Relaxed point defects in InN (Fm-3m)

Each is one defect in a periodic cell, named by the atoms that it adds and removes. Nearby atoms may have rearranged, and its site needn't be the most stable one. Unless it was free, the lattice is the bulk crystal's, which may come from another functional.

In in place of one N atom (In28N26, charge +4), relaxed in r2SCAN+rVV10:
54
Lattice="-6.9627 0 6.9627 0 6.9627 6.9627 -6.9627 6.9627 0" pbc="T T T"
N -2.405 2.309 2.311
In -0.307 2.316 2.312
N -4.652 4.55 2.31
In -4.644 6.651 2.312
N -6.954 6.968 2.311
N -4.65 2.31 4.553
In -2.327 2.31 4.633
N -6.961 4.618 4.624
In -4.652 4.636 4.635
N -2.338 4.621 4.613
In -0.01 4.635 4.631
In -6.977 6.944 4.641
In -2.329 6.95 4.631
N -9.303 6.964 4.625
N -4.654 6.974 4.605
N -6.944 9.266 4.602
In -4.651 9.273 4.932
In -4.651 2.311 6.65
In -2.325 4.64 6.945
In -4.651 6.949 6.95
In -0.015 6.945 6.945
In -4.652 11.598 6.95
N -6.945 2.305 6.983
N -9.3 4.622 6.972
In -6.973 4.635 6.954
N -4.648 4.609 6.98
In -9.291 6.95 6.955
N -11.617 6.975 6.981
N -6.964 6.963 6.97
N -2.342 6.965 6.961
N -9.321 9.28 6.982
In -6.974 9.274 6.951
N -4.652 9.274 7.031
In -2.328 9.273 6.952
N -6.962 11.582 6.96
In -9.286 4.638 9.274
N -6.934 4.597 9.274
In -4.658 4.937 9.275
In -6.978 6.946 9.274
N -9.328 6.988 9.275
N -4.65 7.037 9.274
In -2.329 6.953 9.274
In -11.612 9.276 9.271
In -8.993 9.268 9.275
N -6.896 9.274 9.272
In -4.65 9.275 9.274
N -9.314 11.576 9.274
In -6.972 11.594 9.273
In -4.65 6.949 11.599
N -6.963 6.964 11.577
N -9.319 9.28 11.567
In -6.973 9.274 11.596
N -11.609 11.573 11.569
In -9.287 11.603 11.604

In in place of one N atom (In28N26, charge -2), loosely relaxed in r2SCAN+rVV10:
54
Lattice="-6.9627 0 6.9627 0 6.9627 6.9627 -6.9627 6.9627 0" pbc="T T T"
In -4.639 2.325 2.321
N -2.36 2.308 2.32
In -0.187 2.322 2.321
N -4.619 4.586 2.32
N -7.018 6.848 2.32
In -4.66 6.77 2.319
In -9.257 6.962 2.32
N -4.639 2.323 4.59
N -6.96 4.64 4.645
N -2.312 4.649 4.642
N -9.281 6.969 4.646
In -6.949 6.971 4.636
In -6.981 2.322 4.659
In -4.639 4.66 4.659
In -11.603 6.949 4.66
N -4.637 6.881 4.716
In -9.262 9.287 4.659
N -7.034 9.283 4.72
In -4.64 9.285 4.832
In -4.64 2.324 6.773
In -9.261 2.324 6.944
N -7.032 2.319 6.881
In -11.602 4.66 6.942
N -4.643 4.727 6.888
N -11.598 6.88 6.889
In -4.641 6.949 6.944
N -9.209 9.29 6.881
In -6.981 9.285 6.943
N -9.274 4.648 6.96
In -6.948 4.634 6.977
In -2.331 4.638 6.968
In -13.912 6.971 6.967
In -9.294 6.976 6.977
N -6.968 6.961 6.961
N -2.32 6.97 6.957
N -4.641 9.287 7.015
N -6.961 11.603 6.957
In -9.263 4.669 9.282
N -7.035 4.709 9.283
In -4.619 4.841 9.284
N -9.206 6.9 9.282
In -6.979 6.941 9.283
N -4.661 7.026 9.283
In -11.6 9.286 9.283
In -9.087 9.288 9.282
N -6.917 9.303 9.283
In -6.985 11.612 9.283
N -9.225 11.726 9.283
In -9.295 6.976 11.588
N -6.968 6.962 11.604
In -13.912 11.596 11.588
In -9.294 11.601 11.598
N -9.209 9.291 11.685
N -11.607 11.691 11.676

In in place of one N atom (In28N26, charge +3, atomic moments summing to 0.8 μB), relaxed in r2SCAN+rVV10:
54
Lattice="-6.9627 0 6.9627 0 6.9627 6.9627 -6.9627 6.9627 0" pbc="T T T"
N -2.394 2.314 2.311
In -0.285 2.348 2.311
N -4.649 4.565 2.31
In -4.615 6.677 2.311
N -6.955 6.974 2.311
N -4.65 2.31 4.542
In -2.324 2.309 4.634
N -6.964 4.622 4.617
In -4.652 4.64 4.636
N -2.339 4.62 4.633
In -0.013 4.639 4.635
In -2.326 6.946 4.635
N -9.299 6.962 4.618
In -6.971 6.95 4.636
N -4.65 6.972 4.636
N -6.948 9.274 4.63
In -4.651 9.274 4.934
In -4.651 2.311 6.65
N -4.652 4.612 6.95
In -2.33 4.634 6.95
In -4.65 6.944 6.95
N -11.612 6.972 6.95
In -0.009 6.951 6.949
N -6.948 2.312 6.954
N -9.301 4.621 6.952
In -6.976 4.639 6.95
In -9.288 6.946 6.95
N -6.963 6.964 6.952
N -2.338 6.962 6.968
N -9.317 9.273 6.954
In -6.978 9.274 6.951
N -4.652 9.274 7.043
In -2.324 9.272 6.951
N -6.965 11.585 6.967
In -9.279 4.645 9.274
N -6.99 4.652 9.274
In -4.686 4.908 9.275
N -9.274 6.934 9.274
In -6.984 6.94 9.273
N -4.652 7.02 9.274
In -2.328 6.95 9.274
In -9.017 9.238 9.274
In -11.614 9.273 9.273
N -6.909 9.271 9.273
In -4.651 9.274 9.274
N -9.309 11.573 9.274
In -6.973 11.597 9.273
N -6.963 6.964 11.595
N -9.317 9.273 11.594
In -6.977 9.275 11.596
N -11.614 11.575 11.599
In -9.292 11.597 11.6
In -11.612 13.907 11.599
In -11.615 11.603 13.912

In in place of one N atom (In28N26, charge +1, atomic moments summing to 0.8 μB), relaxed in r2SCAN+rVV10:
54
Lattice="-6.9627 0 6.9627 0 6.9627 6.9627 -6.9627 6.9627 0" pbc="T T T"
N -2.386 2.318 2.311
In -0.256 2.373 2.311
N -4.648 4.577 2.311
In -4.59 6.709 2.311
N -6.964 6.971 2.311
N -4.65 2.311 4.555
N -6.973 4.63 4.608
In -4.652 4.648 4.643
N -2.332 4.629 4.638
In -0.011 4.636 4.639
In -2.329 6.949 4.639
N -9.291 6.953 4.609
In -6.962 6.96 4.635
In -9.28 9.272 4.641
N -4.65 6.93 4.679
N -6.996 9.276 4.671
In -4.651 9.275 4.89
In -4.65 2.311 6.696
N -6.995 2.313 6.913
N -9.294 4.629 6.947
In -6.973 4.636 6.946
N -4.652 4.655 6.906
N -11.612 6.928 6.905
In -9.29 6.948 6.946
In -4.649 6.938 6.942
N -6.97 6.955 6.946
N -9.269 9.271 6.913
In -6.983 9.275 6.943
In -2.339 4.624 6.951
N -2.329 6.954 6.977
N -4.651 9.274 7.031
N -6.974 11.593 6.976
In -9.276 4.648 9.274
N -7.03 4.69 9.274
In -4.712 4.874 9.274
N -9.234 6.894 9.273
In -6.988 6.936 9.274
In -2.326 6.948 9.274
N -4.653 7.008 9.274
In -9.046 9.212 9.274
In -11.614 9.274 9.274
N -6.915 9.267 9.273
In -4.65 9.274 9.275
N -9.3 11.576 9.274
In -6.976 11.599 9.274
N -6.971 6.956 11.6
N -9.27 9.272 11.633
In -6.983 9.276 11.604
N -11.615 11.619 11.642
In -9.301 11.587 11.598
In -11.612 13.9 11.606
In -6.963 6.961 13.913
In -9.281 9.272 13.906
In -11.616 11.61 13.905

In in place of one N atom (In28N26, charge -1, atomic moments summing to 0.8 μB), loosely relaxed in r2SCAN+rVV10:
54
Lattice="-6.9627 0 6.9627 0 6.9627 6.9627 -6.9627 6.9627 0" pbc="T T T"
In -4.64 2.323 2.32
N -2.374 2.324 2.32
In -0.217 2.35 2.32
N -4.633 4.584 2.32
In -6.967 4.65 2.32
In -4.617 6.747 2.319
N -7.007 6.91 2.32
In -9.274 6.96 2.321
N -4.639 2.323 4.59
N -6.961 4.644 4.633
N -2.314 4.649 4.641
N -9.281 6.965 4.633
In -6.949 6.975 4.641
In -6.975 2.325 4.66
In -4.64 4.659 4.661
In -11.602 6.95 4.661
N -4.641 6.889 4.703
In -9.267 9.285 4.66
N -7.036 9.284 4.701
In -4.639 9.286 4.843
In -4.639 2.323 6.76
N -7.035 2.321 6.901
In -11.602 4.659 6.942
N -4.638 4.719 6.9
N -11.603 6.89 6.9
In -4.64 6.95 6.942
N -9.207 9.288 6.901
In -6.975 9.287 6.942
In -6.95 0.013 6.962
N -9.276 4.649 6.963
In -6.952 4.638 6.967
In -2.329 4.635 6.962
In -9.289 6.972 6.966
N -6.966 6.961 6.963
N -2.319 6.965 6.971
N -4.64 9.286 7.013
N -6.961 11.607 6.97
In -9.262 4.664 9.283
N -7.022 4.708 9.284
In -4.661 4.862 9.283
N -9.22 6.903 9.282
In -6.979 6.946 9.282
N -4.646 7.025 9.283
In -11.6 9.287 9.283
In -9.066 9.261 9.282
N -6.907 9.286 9.282
N -9.234 11.662 9.283
In -9.29 6.972 11.599
N -6.966 6.962 11.603
In -13.916 11.6 11.599
In -9.292 11.597 11.604
N -9.207 9.289 11.664
N -11.602 11.682 11.666
In -9.267 9.286 13.905

One N vacancy (In64N63, charge +3), relaxed in r2SCAN+rVV10:
127
Lattice="-9.2836 0 9.2836 0 9.2836 9.2836 -9.2836 9.2836 0" pbc="T T T"
N -2.349 2.321 2.319
In -0.134 2.319 2.324
N -4.645 4.638 2.321
In -2.346 4.647 2.321
N -6.962 6.934 2.32
In -4.636 6.937 2.32
In -6.964 9.148 2.32
N -9.235 9.332 2.32
N -4.643 2.321 4.64
In -2.345 2.321 4.648
N -6.962 4.639 4.638
In -4.644 4.639 4.638
N -2.315 4.636 4.633
In -0.002 4.645 4.644
In -6.962 6.938 4.647
In -11.604 6.962 4.644
N -9.276 6.967 4.634
N -4.647 6.967 4.634
In -2.32 6.963 4.643
N -11.6 9.29 4.634
In -9.285 9.281 4.644
N -6.962 9.33 4.594
In -4.641 9.284 4.642
N -9.238 11.604 4.598
In -6.966 11.605 4.778
N -6.964 2.321 6.931
In -4.634 2.321 6.938
In -6.962 4.647 6.937
In -11.604 4.644 6.962
N -9.277 4.634 6.965
N -4.647 4.637 6.965
In -2.32 4.645 6.962
In -13.922 6.963 6.962
N -11.604 6.962 6.962
In -9.286 6.961 6.962
N -6.962 6.962 6.963
In -4.639 6.963 6.962
N -2.32 6.963 6.962
In -0.002 6.963 6.962
N -13.931 9.289 6.966
In -11.604 9.28 6.962
N -9.277 9.288 6.959
In -6.963 9.278 6.988
N -4.648 9.291 6.96
In -2.321 9.282 6.962
N -11.603 11.604 6.961
In -9.29 11.604 6.986
N -6.96 11.604 6.993
In -4.637 11.604 6.988
N -9.277 13.92 6.959
In -6.963 13.932 6.987
In -6.959 2.32 9.146
N -9.232 2.321 9.334
N -11.6 4.634 9.291
In -9.283 4.641 9.282
N -6.962 4.592 9.33
In -4.639 4.644 9.28
N -13.933 6.968 9.291
In -11.604 6.962 9.281
N -9.276 6.957 9.29
In -6.962 6.988 9.278
N -4.649 6.958 9.291
In -2.32 6.963 9.28
N -16.247 9.332 9.33
In -13.923 9.281 9.28
N -11.608 9.289 9.291
In -9.28 9.287 9.286
N -6.962 9.287 9.286
In -4.645 9.286 9.287
N -2.317 9.291 9.29
In -0.001 9.283 9.281
N -13.966 11.603 9.324
In -11.58 11.605 9.276
N -9.282 11.605 9.284
In -6.963 11.605 9.298
N -4.645 11.604 9.287
In -2.346 11.604 9.279
N -11.609 13.92 9.29
In -9.281 13.923 9.286
N -6.963 13.922 9.286
In -4.645 13.922 9.287
In -6.963 16.221 9.277
N -9.277 16.251 9.29
N -9.231 4.59 11.605
In -6.961 4.777 11.605
N -11.604 6.962 11.604
In -9.288 6.988 11.604
N -6.962 6.991 11.603
In -4.635 6.988 11.604
N -13.976 9.335 11.604
In -11.578 9.278 11.604
N -9.28 9.287 11.604
In -6.962 9.298 11.604
N -4.644 9.286 11.604
In -2.345 9.277 11.604
In -13.79 11.606 11.6
N -11.575 11.604 11.606
In -9.269 11.604 11.603
N -6.962 11.604 11.604
In -4.656 11.604 11.605
N -13.975 13.876 11.604
In -11.579 13.931 11.604
N -9.28 13.923 11.603
In -6.962 13.911 11.604
N -11.604 16.246 11.604
In -9.289 16.221 11.603
N -9.277 6.959 13.917
In -6.962 6.987 13.931
N -11.608 9.292 13.917
In -9.28 9.286 13.921
N -6.962 9.285 13.922
In -4.644 9.286 13.922
N -13.98 11.605 13.873
In -11.578 11.605 13.929
N -9.278 11.604 13.92
In -6.961 11.604 13.91
N -16.246 13.881 13.881
In -13.924 13.926 13.926
N -11.608 13.917 13.918
In -9.279 13.922 13.921
N -13.931 16.241 13.918
N -9.278 9.291 16.248
In -6.962 9.278 16.22
N -11.605 11.605 16.245
In -9.288 11.604 16.22
N -13.931 13.918 16.244
N -16.246 16.247 16.247

One N vacancy (In64N63, charge +2, atomic moments summing to 0.6 μB), relaxed in r2SCAN+rVV10:
127
Lattice="-9.2836 0 9.2836 0 9.2836 9.2836 -9.2836 9.2836 0" pbc="T T T"
In -4.642 4.641 0
N -2.33 2.321 2.32
In -0.086 2.321 2.322
N -4.643 4.641 2.32
In -2.336 4.646 2.32
In -4.638 6.948 2.32
N -6.963 6.953 2.32
In -6.963 9.197 2.32
N -9.249 9.318 2.321
In -4.642 -0.001 4.641
N -4.642 2.321 4.641
In -2.335 2.321 4.646
In -9.284 4.642 4.641
N -6.963 4.642 4.641
In -4.642 4.642 4.641
N -2.316 4.637 4.635
In -0.004 4.646 4.645
In -6.963 6.949 4.646
In -11.605 6.963 4.645
N -9.279 6.969 4.637
N -4.647 6.969 4.635
In -2.322 6.964 4.645
N -11.599 9.289 4.636
In -9.287 9.28 4.646
N -6.964 9.318 4.607
In -4.64 9.282 4.643
N -9.251 11.605 4.61
In -6.965 11.605 4.728
In -4.637 2.321 6.948
In -6.963 4.647 6.948
N -6.964 2.321 6.953
In -11.605 4.645 6.963
N -9.279 4.636 6.968
N -4.648 4.637 6.967
In -2.321 4.647 6.962
In -13.922 6.962 6.962
N -11.605 6.963 6.963
In -9.287 6.963 6.963
N -6.963 6.963 6.962
In -4.639 6.963 6.961
N -2.321 6.963 6.962
In -0.004 6.964 6.962
N -13.931 9.289 6.968
In -11.605 9.279 6.962
N -9.278 9.289 6.957
In -6.963 9.279 6.977
N -4.647 9.29 6.957
In -2.321 9.281 6.962
N -11.605 11.605 6.962
In -9.289 11.605 6.977
N -6.962 11.605 6.971
In -4.639 11.604 6.977
N -9.279 13.921 6.957
In -6.963 13.93 6.977
In -6.961 2.321 9.197
N -9.246 2.321 9.32
N -11.599 4.635 9.289
In -9.286 4.644 9.281
N -6.962 4.608 9.317
In -4.639 4.646 9.279
N -13.93 6.968 9.289
In -11.604 6.962 9.28
N -9.279 6.957 9.289
In -6.963 6.977 9.279
N -4.647 6.958 9.288
In -2.321 6.963 9.279
N -16.246 9.317 9.316
In -13.922 9.279 9.28
N -11.61 9.289 9.289
In -9.284 9.283 9.283
N -6.962 9.284 9.284
In -4.642 9.284 9.283
N -2.315 9.29 9.288
In -0.002 9.282 9.28
N -13.958 11.604 9.314
In -11.591 11.605 9.278
N -9.284 11.605 9.283
In -6.963 11.605 9.291
N -4.643 11.604 9.284
In -2.335 11.605 9.28
N -11.61 13.921 9.288
In -9.284 13.927 9.283
N -6.963 13.925 9.284
In -6.963 16.233 9.279
N -9.279 16.253 9.288
N -9.248 4.607 11.605
In -6.963 4.729 11.604
N -11.605 6.963 11.604
In -9.288 6.977 11.604
N -6.963 6.973 11.604
In -4.638 6.977 11.604
N -13.961 9.318 11.603
In -11.59 9.28 11.604
N -9.283 9.285 11.604
In -6.963 9.292 11.604
N -4.642 9.284 11.604
In -2.335 9.279 11.604
In -13.84 11.605 11.602
N -11.596 11.605 11.605
In -9.276 11.605 11.604
N -6.963 11.605 11.604
In -4.649 11.604 11.604
N -13.96 13.892 11.604
In -11.591 13.93 11.604
N -9.284 13.925 11.604
In -6.963 13.918 11.604
N -11.605 16.247 11.604
In -9.288 16.232 11.604
N -9.279 6.958 13.919
In -6.963 6.977 13.929
N -11.61 9.29 13.919
In -9.284 9.284 13.925
N -6.963 9.284 13.924
N -13.964 11.605 13.888
In -11.591 11.605 13.928
N -9.283 11.605 13.924
In -6.963 11.605 13.917
N -16.247 13.892 13.892
In -13.923 13.927 13.928
N -11.611 13.919 13.92
N -13.931 16.24 13.92
In -6.963 9.279 16.231
N -11.605 11.605 16.246
In -9.287 11.605 16.231
N -13.931 13.919 16.241
N -16.247 16.247 16.246
N -9.279 9.29 16.251
